Relaxed structures: In0.3125Al0.5Ga0.1875P/In0.125Al0.1875Ga0.6875As on GaAs(001)

Each layer is strained to the substrate's lattice, and an alloy is one quasirandom cell.

A superlattice of the two layers (Al15As24Ga22In11P24), relaxed in r2SCAN:
96
Lattice="7.9917 0 0 0 7.9917 0 0 0 33.8357" pbc="T T T"
Al 3.997 3.998 0.629
Ga 0.001 3.998 0.652
In 0.004 7.99 0.67
In 3.995 7.989 0.66
P 5.977 3.904 1.966
P 2.02 4.101 1.968
P 5.992 0.107 2.178
P 2.003 7.885 2.188
In 2.024 2.054 3.484
Ga 5.978 2.057 3.488
Al 2.021 5.938 3.496
In 5.973 5.946 3.487
P 7.898 2.111 4.861
P 0.099 5.879 4.863
P 4.095 2.012 4.954
P 3.902 5.984 4.959
In 0.002 0.001 6.262
Al 4.001 0.004 6.278
Al -0.001 3.995 6.26
Al 4 3.996 6.262
P 2 3.981 7.567
P 5.995 4.015 7.567
P 2.098 0.008 7.706
P 5.902 7.986 7.703
Al 2.017 2.045 8.94
Ga 5.981 2.054 8.943
Al 2.018 5.941 8.944
Al 5.979 5.951 8.948
P 0.013 2.092 10.229
P 7.984 5.898 10.228
P 3.986 2.115 10.264
P 4.009 5.875 10.265
In 3.997 0.003 11.663
In 7.989 0.001 11.665
Al 3.999 3.993 11.696
Ga 7.989 3.993 11.653
P 6.002 3.903 13.009
P 1.99 4.088 13.003
P 5.992 0.106 13.18
P 1.999 7.888 13.177
In 1.997 2.035 14.503
Ga 5.996 2.042 14.512
Al 1.994 5.951 14.499
In 5.992 5.958 14.505
P 4.089 2.022 15.935
P 7.898 2.011 15.926
P 0.097 5.981 15.917
P 3.894 5.968 15.926
Ga 0 4 17.223
Ga 0 7.987 17.222
Ga 3.993 7.987 17.222
Ga 3.991 3.999 17.263
As 6.013 4.025 18.636
As 5.993 7.961 18.642
As 1.994 0.015 18.659
As 1.971 3.977 18.654
Ga 6.01 2.008 20.008
Al 1.973 2.007 20.078
Al 1.974 5.981 20.053
Ga 6.01 5.981 20.085
As 4.018 2.084 21.399
As 3.986 5.903 21.437
As 7.957 1.993 21.489
As 0.001 5.997 21.526
In 4.015 0.013 22.935
Ga 7.954 0.015 22.938
Ga 4.023 3.976 22.923
Ga 7.966 3.979 22.93
As 2.001 3.897 24.3
As 1.894 0.099 24.389
As 5.994 3.995 24.403
As 6.078 7.986 24.487
Al 1.979 2.016 25.847
In 1.981 5.973 25.849
Ga 6.009 2.01 25.863
Ga 6.012 5.977 25.868
As 0.003 2.013 27.297
As 3.991 1.989 27.261
As 4.087 6.002 27.35
As 7.901 5.985 27.387
Ga 4.016 0.021 28.743
Ga 7.973 0.023 28.745
Ga 4.016 3.975 28.701
Ga 7.974 3.977 28.742
As 2.009 4 30.102
As 5.986 3.964 30.142
As 5.996 0.028 30.195
As 1.996 7.988 30.155
Al 2 2.026 31.531
Ga 5.995 5.964 31.541
Ga 5.993 2.025 31.614
Al 2.001 5.965 31.557
As 0.033 2.086 32.974
As 3.963 2.086 32.968
As 4.01 5.906 32.953
As 7.981 5.906 32.96
